Relaxed structures: CuC2N3

The amount of F in CuC2N3 was varied, by putting it in place of one N atom (next to 1 C) in cells of 48 and 12 atoms. In each cell the atoms and the lattice relaxed.

F substituting for N (next to 1 C) in CuC2N3 (Cmcm), 4.17% F, relaxed in r2SCAN+D3(BJ) (doubtful):
48
Lattice="3.3766 5.9324 -0.0822 -3.3766 5.9324 -0.0822 3.3766 -0.2199 15.5774" pbc="T T T"
Cu -0.009 11.775 -0.155
Cu 0.009 5.843 -0.073
Cu 1.688 8.811 -0.074
N -1.688 8.181 1.467
N 0.003 11.084 1.49
N -0.003 5.152 1.572
N 1.688 8.121 1.588
C -1.688 7.812 2.574
C 0.003 10.717 2.595
C -0.003 4.784 2.677
C 1.688 7.778 2.703
N -1.688 7.239 3.721
N 0.004 10.149 3.744
N -0.004 4.217 3.826
N 1.688 7.232 3.865
C 1.688 1.874 4.954
C 0.016 4.825 4.954
C 3.36 4.825 4.954
C 1.688 7.838 4.996
N 0.031 5.234 6.045
N 3.345 5.234 6.045
N 1.688 2.237 6.062
N 1.688 8.233 6.094
Cu 1.688 9.151 7.632
Cu 1.688 2.872 7.745
Cu 0.1 5.953 7.676
Cu 3.277 5.953 7.676
F 1.688 10.26 9.159
N 0.081 6.599 9.34
N 3.296 6.599 9.34
N 1.688 3.513 9.423
C 1.688 9.323 10.405
C 1.688 3.842 10.543
C 0.014 6.87 10.469
C 3.363 6.87 10.469
N 1.688 10.139 11.393
N 3.285 1.408 11.736
N 1.688 4.375 11.708
N 3.468 7.34 11.653
C 1.688 9.657 12.601
C 1.688 3.772 12.84
C 3.418 6.728 12.77
C 3.336 0.795 12.852
N 1.688 9.349 13.721
N 1.688 3.38 13.939
N 3.388 6.339 13.869
N 3.365 0.406 13.952
Cu 1.688 8.674 15.389

F substituting for N (next to 1 C) in CuC2N3 (Cmcm), 4.17% F, relaxed in rVV10:
48
Lattice="3.428 5.9923 -0.0933 -3.428 5.9923 -0.0933 3.428 -0.2466 15.91" pbc="T T T"
Cu 0.011 11.906 -0.171
Cu -0.011 5.914 -0.077
Cu 1.714 8.907 -0.109
N 0.013 11.296 1.526
N 1.714 2.367 1.618
N -0.013 5.304 1.619
N 1.714 8.29 1.597
C 1.714 2.004 2.737
C -0.008 4.946 2.737
C 3.436 4.946 2.737
C 1.714 7.952 2.723
N -1.714 7.42 3.799
N 0.005 10.372 3.804
N -0.005 4.379 3.898
N 1.714 7.403 3.893
C 0.021 4.984 5.04
C 3.407 4.984 5.04
C 1.714 8.012 5.036
C 1.714 1.991 5.057
N 0.041 5.38 6.145
N 3.387 5.38 6.145
N 1.714 8.405 6.144
N 1.714 2.34 6.179
Cu 1.714 9.257 7.734
Cu 0.101 5.985 7.843
Cu 3.327 5.985 7.843
Cu 1.714 2.887 7.908
F 1.714 10.257 9.322
N 1.714 3.437 9.636
N 0.086 6.541 9.558
N 3.342 6.541 9.558
C 0.012 6.802 10.699
C 3.416 6.802 10.699
C 1.714 9.241 10.675
C 1.714 3.761 10.765
N 1.714 10.069 11.647
N 1.714 4.296 11.943
N 3.531 7.271 11.895
N 3.325 1.279 11.988
C 1.714 9.634 12.885
C -0.039 6.663 13.025
C 3.466 6.663 13.025
C 1.714 3.69 13.084
N 1.714 9.348 14.019
N -0.004 6.288 14.14
N 3.432 6.288 14.14
N 1.714 3.308 14.197
Cu 5.142 2.763 15.829
